Relaxed structures: P63/mmc Ru(0001) on P42/mnm ZnF2(101)

4 cells of Ru(0001) on 1 of ZnF2(101), with [1-100] along [010]; the film is strained by +4.4% and +0.2% in the plane and −0.9% along its normal. The learned potential PET-MAD placed the film on the substrate, for up to three pairs of terminations. DFT then relaxed up to 6 Å on each side of the interface, with the rest of the substrate held and the rest of the film rigid, and the same atoms of each slab alone.

The interface (F28Ru24Zn14), relaxed in r2SCAN+rVV10:
66
Lattice="4.683 0 0 0 5.6338 0 0 0 43.2" pbc="T T F"
F 0.94 0.797 6.882
F 1.398 3.614 6.88
Zn 2.195 2.051 7.666
Zn 0.142 4.866 7.669
F 3.269 0.369 8.339
F 3.755 3.182 8.339
F 1.424 1.882 9.511
F 0.917 4.696 9.511
Zn 2.375 0.238 10.206
Zn 4.647 3.054 10.207
F 3.765 1.421 11.001
F 3.259 4.24 11
F 1.418 0.152 12.031
F 0.924 2.969 12.031
Zn 0 1.331 12.819
Zn 2.341 4.148 12.819
F 3.265 2.51 13.607
F 3.76 5.327 13.607
F 0.924 1.228 14.634
F 1.418 4.045 14.634
Zn 2.341 2.407 15.423
Zn 0 5.224 15.423
F 3.265 0.769 16.211
F 3.76 3.585 16.211
F 1.418 2.304 17.238
F 0.924 5.121 17.238
Zn 2.341 0.665 18.026
Zn 0 3.482 18.026
F 3.76 1.844 18.814
F 3.265 4.661 18.814
F 1.454 0.591 19.857
F 0.895 3.401 19.856
Zn 4.653 1.722 20.619
Zn 2.372 4.575 20.625
F 3.854 0.047 21.425
F 3.174 2.866 21.357
F 0.821 1.745 22.468
F 1.471 4.529 22.456
Zn 2.277 2.829 23.184
Zn 0.127 0.045 23.353
F 3.147 1.123 23.787
F 3.792 3.933 23.815
Ru 3.433 1.036 25.932
Ru 1.087 2.36 25.934
Ru 3.445 3.853 25.935
Ru 1.081 5.314 25.943
Ru 4.2 2.439 27.937
Ru 1.847 3.833 27.941
Ru 4.201 5.25 27.935
Ru 1.847 1.023 27.961
Ru 3.438 1.024 30.046
Ru 1.09 2.438 30.047
Ru 3.431 3.841 30.048
Ru 1.092 5.24 30.052
Ru 1.843 1.021 32.157
Ru 4.185 2.43 32.157
Ru 1.843 3.838 32.157
Ru 4.185 5.247 32.157
Ru 3.42 1.022 34.286
Ru 1.078 2.43 34.286
Ru 3.42 3.839 34.286
Ru 1.078 5.247 34.286
Ru 1.836 1.022 36.314
Ru 4.177 2.431 36.314
Ru 1.836 3.839 36.314
Ru 4.177 5.248 36.314

The strained slab of P63/mmc Ru(0001) alone (Ru24), relaxed in r2SCAN+rVV10:
24
Lattice="4.683 0 0 0 5.6338 0 0 0 24" pbc="T T F"
Ru 3.462 1.038 6.829
Ru 1.121 2.446 6.829
Ru 3.462 3.854 6.829
Ru 1.121 5.263 6.829
Ru 1.876 1.037 8.835
Ru 4.218 2.446 8.835
Ru 1.876 3.854 8.835
Ru 4.218 5.263 8.835
Ru 3.462 1.037 10.942
Ru 1.12 2.446 10.942
Ru 3.462 3.854 10.942
Ru 1.12 5.263 10.942
Ru 1.879 1.038 13.045
Ru 4.22 2.446 13.045
Ru 1.879 3.854 13.045
Ru 4.22 5.263 13.045
Ru 3.455 1.038 15.175
Ru 1.113 2.447 15.175
Ru 3.455 3.855 15.175
Ru 1.113 5.263 15.175
Ru 1.871 1.039 17.203
Ru 4.212 2.447 17.203
Ru 1.871 3.856 17.203
Ru 4.212 5.264 17.203
